Relaxed point defects in CaMg3O4 (R-3m)

Each is one defect in a periodic cell, named by the atoms that it adds and removes. Nearby atoms may have rearranged, and its site needn't be the most stable one. Unless it was free, the lattice is the bulk crystal's, which may come from another functional.

One O vacancy (Ca12Mg36O47), relaxed in r2SCAN:
95
Lattice="9.2347 5.3316 0 -9.2347 -15.9949 0 3.0782 -3.5544 -10.1039" pbc="T T T"
Ca 3.078 -3.554 -10.097
O -1.541 -15.106 -8.643
O -0.002 -12.439 -8.643
O 3.078 -12.434 -8.646
O 1.539 -9.773 -8.643
O 4.618 -9.774 -8.643
O 3.078 -7.111 -8.643
O 6.157 -7.11 -8.644
O 4.623 -4.447 -8.647
O 7.697 -4.443 -8.643
O 6.158 -1.777 -8.642
O 9.234 -1.779 -8.642
O 10.768 0.885 -8.646
Mg -3.075 -15.99 -7.452
Mg -1.545 -13.328 -7.452
Mg 1.514 -13.315 -7.463
Mg -0.004 -10.659 -7.452
Mg 3.078 -10.664 -7.45
Mg 1.537 -8.003 -7.452
Mg 4.62 -8.003 -7.453
Mg 3.079 -5.361 -7.464
Mg 6.156 -5.332 -7.452
Mg 4.642 -2.652 -7.463
Mg 7.701 -2.665 -7.452
Mg 9.235 0 -7.451
O -3.078 -14.218 -6.252
O -1.539 -11.552 -6.252
O 1.529 -11.535 -6.251
O 0 -8.886 -6.251
O 3.078 -8.886 -6.252
O 1.529 -6.238 -6.252
O 4.627 -6.238 -6.252
O 6.176 -3.555 -6.252
O 4.627 -0.872 -6.252
O 7.695 -0.889 -6.252
O 9.215 1.777 -6.252
Mg -4.615 -15.1 -5.053
Mg -3.074 -12.445 -5.053
Mg 0 -12.441 -5.053
Mg -1.533 -9.776 -5.052
Mg 1.537 -9.768 -5.052
Mg -0.004 -7.114 -5.052
Mg 3.078 -7.108 -5.053
Mg 6.156 -1.777 -5.053
Mg 7.689 0.888 -5.053
Mg 1.514 -4.457 -5.039
Mg 4.643 -4.457 -5.039
Mg 3.078 -1.748 -5.038
O -6.157 -15.992 -3.85
O -4.617 -13.331 -3.851
O -1.541 -13.329 -3.85
O -3.075 -10.665 -3.851
O -0.003 -5.333 -3.851
O 6.157 0.001 -3.851
O -0.001 -10.662 -3.849
O -1.538 -7.997 -3.85
O 1.538 -7.999 -3.85
O 3.078 -5.34 -3.847
O 1.532 -2.662 -3.846
O 4.624 -2.662 -3.847
Mg -6.156 -14.218 -2.653
Mg -4.617 -11.557 -2.65
Mg -1.539 -11.551 -2.652
Mg 0 -8.887 -2.651
Mg -1.539 -6.22 -2.654
Mg 1.538 -6.225 -2.65
Mg 3.079 -3.554 -2.66
Mg 6.156 1.777 -2.653
Mg -3.074 -8.884 -2.65
Mg -0.005 -3.553 -2.649
Mg 1.535 -0.885 -2.648
Mg 4.621 -0.885 -2.65
O -7.696 -15.107 -1.462
O -6.156 -12.442 -1.463
O -3.079 -12.441 -1.464
O -4.617 -9.775 -1.465
O -1.539 -9.774 -1.462
O -3.077 -7.107 -1.463
O 0 -7.108 -1.464
O -1.539 -4.443 -1.464
O 1.538 -4.444 -1.466
O -0.002 -1.776 -1.461
O 3.079 -1.777 -1.466
O 4.618 0.889 -1.464
Ca -3.081 -10.663 -0.005
Ca -1.54 -7.995 -0.003
Ca 1.54 -7.996 -0.003
Ca -3.078 -5.331 0
Ca 0 -5.332 0
Ca 3.078 -5.331 -0.004
Ca 1.541 -2.668 -0.006
Ca 4.616 -2.666 -0.002
Ca 3.081 -0.001 -0.004
Ca 4.618 2.665 0.001
Ca 7.694 2.664 -0.003
